Relaxed structures from a DFT study of one He atom on free-standing graphene with a six-atom hole (one ring) whose 6 rim atoms are replaced by N

They can include metastable forms, forms that only their symmetry keeps from distorting, and reference structures, such as a clean host or a free molecule. Many lattices were held, and may come from another functional. Learned potentials proposed many of the starting structures, and made any amorphous part.

A sheet (60 C, 1 He and 6 N atoms), relaxed in r2SCAN+rVV10:
67
Lattice="14.7365 0 0 -7.3683 12.7622 0 0 0 14" pbc="T T F"
C 3.618 0.743 0.004
C 6.132 0.707 0.003
C 8.604 0.707 0.003
C 11.119 0.743 0.003
N 2.459 1.42 0.003
C 4.887 1.412 0.003
C 7.368 1.411 0.003
C 9.849 1.412 0.003
N 12.278 1.419 0.003
N 0 2.84 0.003
C 2.453 2.761 0.003
C 4.898 2.828 0.003
C 7.368 2.837 0.003
C 9.839 2.828 0.003
C 12.284 2.761 0.003
C -1.165 3.505 0.003
C 1.165 3.505 0.003
C 3.666 3.527 0.003
C 6.139 3.544 0.003
C 8.598 3.544 0.003
C 11.07 3.527 0.003
C -1.221 4.939 0.003
C 1.221 4.939 0.003
C 3.678 4.957 0.003
C 6.141 4.962 0.003
C 8.595 4.962 0.003
C 11.058 4.957 0.003
C -2.454 5.664 0.003
C 0 5.656 0.003
C 2.454 5.664 0.003
C 4.906 5.675 0.003
C 7.368 5.674 0.003
C 9.83 5.676 0.003
C -2.462 7.087 0.003
C 0 7.088 0.003
C 2.462 7.087 0.003
C 4.914 7.098 0.003
C 7.368 7.106 0.003
C 9.822 7.098 0.003
C -3.69 7.805 0.003
C -1.227 7.8 0.003
C 1.227 7.8 0.003
C 3.69 7.805 0.003
C 6.147 7.823 0.004
C 8.589 7.824 0.004
C -3.702 9.235 0.004
C -1.23 9.218 0.003
C 1.23 9.218 0.003
C 3.702 9.235 0.003
C 6.203 9.257 0.004
C 8.533 9.257 0.004
C -2.47 9.934 0.003
C 0 9.925 0.003
C 2.47 9.934 0.003
N 7.368 9.922 0.004
C -4.916 10.001 0.004
C 4.915 10.001 0.004
N -4.909 11.343 0.004
N 4.909 11.342 0.003
C -2.481 11.35 0.003
C 0 11.351 0.003
C 2.481 11.35 0.003
C -3.751 12.019 0.004
C 3.75 12.019 0.004
C -1.236 12.055 0.003
C 1.236 12.055 0.003
He -0.001 0.034 1.996

A sheet (60 C, 1 He and 6 N atoms), relaxed in r2SCAN+rVV10:
67
Lattice="14.7365 0 0 -7.3683 12.7622 0 0 0 14" pbc="T T F"
C 3.617 0.744 6.052
C 6.131 0.707 6.053
C 8.604 0.707 6.053
C 11.118 0.743 6.051
N 2.459 1.42 6.051
C 4.887 1.412 6.052
C 7.368 1.411 6.053
C 9.848 1.412 6.052
N 12.276 1.42 6.05
N -0.001 2.841 6.051
C 2.452 2.761 6.052
C 4.898 2.828 6.052
C 7.368 2.837 6.053
C 9.838 2.828 6.052
C 12.283 2.761 6.051
C -1.165 3.505 6.051
C 1.164 3.505 6.051
C 3.666 3.527 6.052
C 6.138 3.544 6.053
C 8.597 3.544 6.053
C 11.069 3.527 6.052
C -1.222 4.939 6.052
C 1.221 4.939 6.052
C 3.678 4.957 6.053
C 6.141 4.962 6.053
C 8.595 4.962 6.053
C 11.058 4.957 6.053
C -2.454 5.664 6.053
C -0.001 5.656 6.053
C 2.453 5.664 6.053
C 4.906 5.676 6.053
C 7.368 5.674 6.053
C 9.83 5.675 6.053
C -2.463 7.087 6.053
C -0.001 7.088 6.053
C 2.461 7.087 6.053
C 4.914 7.098 6.053
C 7.368 7.106 6.053
C 9.822 7.098 6.053
C -3.691 7.805 6.053
C -1.228 7.8 6.053
C 1.226 7.8 6.053
C 3.689 7.805 6.053
C 6.146 7.823 6.052
C 8.589 7.823 6.052
C -3.702 9.235 6.053
C -1.23 9.218 6.053
C 1.229 9.218 6.053
C 3.701 9.235 6.052
C 6.203 9.257 6.051
C 8.533 9.257 6.051
C -2.471 9.934 6.053
C -0.001 9.925 6.053
C 2.469 9.934 6.052
N 7.367 9.921 6.051
C -4.916 10.001 6.052
C 4.915 10.001 6.051
N -4.909 11.342 6.051
N 4.908 11.342 6.05
C -2.481 11.35 6.053
C -0.001 11.351 6.053
C 2.48 11.35 6.052
C -3.751 12.019 6.052
C 3.75 12.018 6.051
C -1.237 12.055 6.053
C 1.236 12.055 6.053
He 14.717 0.004 7.95

A sheet (60 C, 1 He and 6 N atoms), relaxed in r2SCAN+rVV10:
67
Lattice="14.7365 0 0 -7.3683 12.7622 0 0 0 14" pbc="T T F"
He 14.711 0.015 6.046
C 3.617 0.744 7.954
C 6.131 0.707 7.953
C 8.604 0.707 7.953
C 11.118 0.744 7.954
N 2.458 1.421 7.954
C 4.887 1.412 7.953
C 7.367 1.412 7.953
C 9.848 1.412 7.953
N 12.276 1.42 7.954
N -0.001 2.841 7.954
C 2.452 2.762 7.954
C 4.897 2.828 7.953
C 7.367 2.838 7.953
C 9.838 2.828 7.953
C 12.283 2.762 7.954
C -1.166 3.506 7.954
C 1.164 3.505 7.954
C 3.666 3.527 7.953
C 6.138 3.545 7.953
C 8.597 3.545 7.953
C 11.069 3.527 7.953
C -1.222 4.939 7.953
C 1.22 4.939 7.953
C 3.677 4.957 7.953
C 6.14 4.963 7.953
C 8.594 4.963 7.953
C 11.057 4.957 7.953
C -2.455 5.665 7.953
C -0.001 5.657 7.953
C 2.453 5.665 7.953
C 4.905 5.676 7.953
C 7.367 5.675 7.953
C 9.829 5.676 7.953
C -2.463 7.087 7.953
C -0.001 7.089 7.953
C 2.461 7.087 7.953
C 4.914 7.099 7.953
C 7.367 7.107 7.953
C 9.821 7.099 7.953
C -3.691 7.806 7.953
C -1.228 7.8 7.953
C 1.226 7.8 7.953
C 3.689 7.806 7.953
C 6.146 7.824 7.953
C 8.588 7.824 7.953
C -3.703 9.236 7.953
C -1.231 9.219 7.953
C 1.229 9.219 7.953
C 3.701 9.236 7.953
C 6.202 9.258 7.953
C 8.532 9.258 7.953
C -2.471 9.935 7.953
C -0.001 9.926 7.953
C 2.469 9.935 7.953
N 7.367 9.923 7.954
C -4.917 10.001 7.953
C 4.914 10.001 7.953
N -4.91 11.343 7.954
N 4.908 11.343 7.954
C -2.482 11.351 7.953
C -0.001 11.352 7.953
C 2.48 11.351 7.953
C -3.752 12.019 7.954
C 3.749 12.019 7.954
C -1.237 12.056 7.953
C 1.235 12.056 7.953
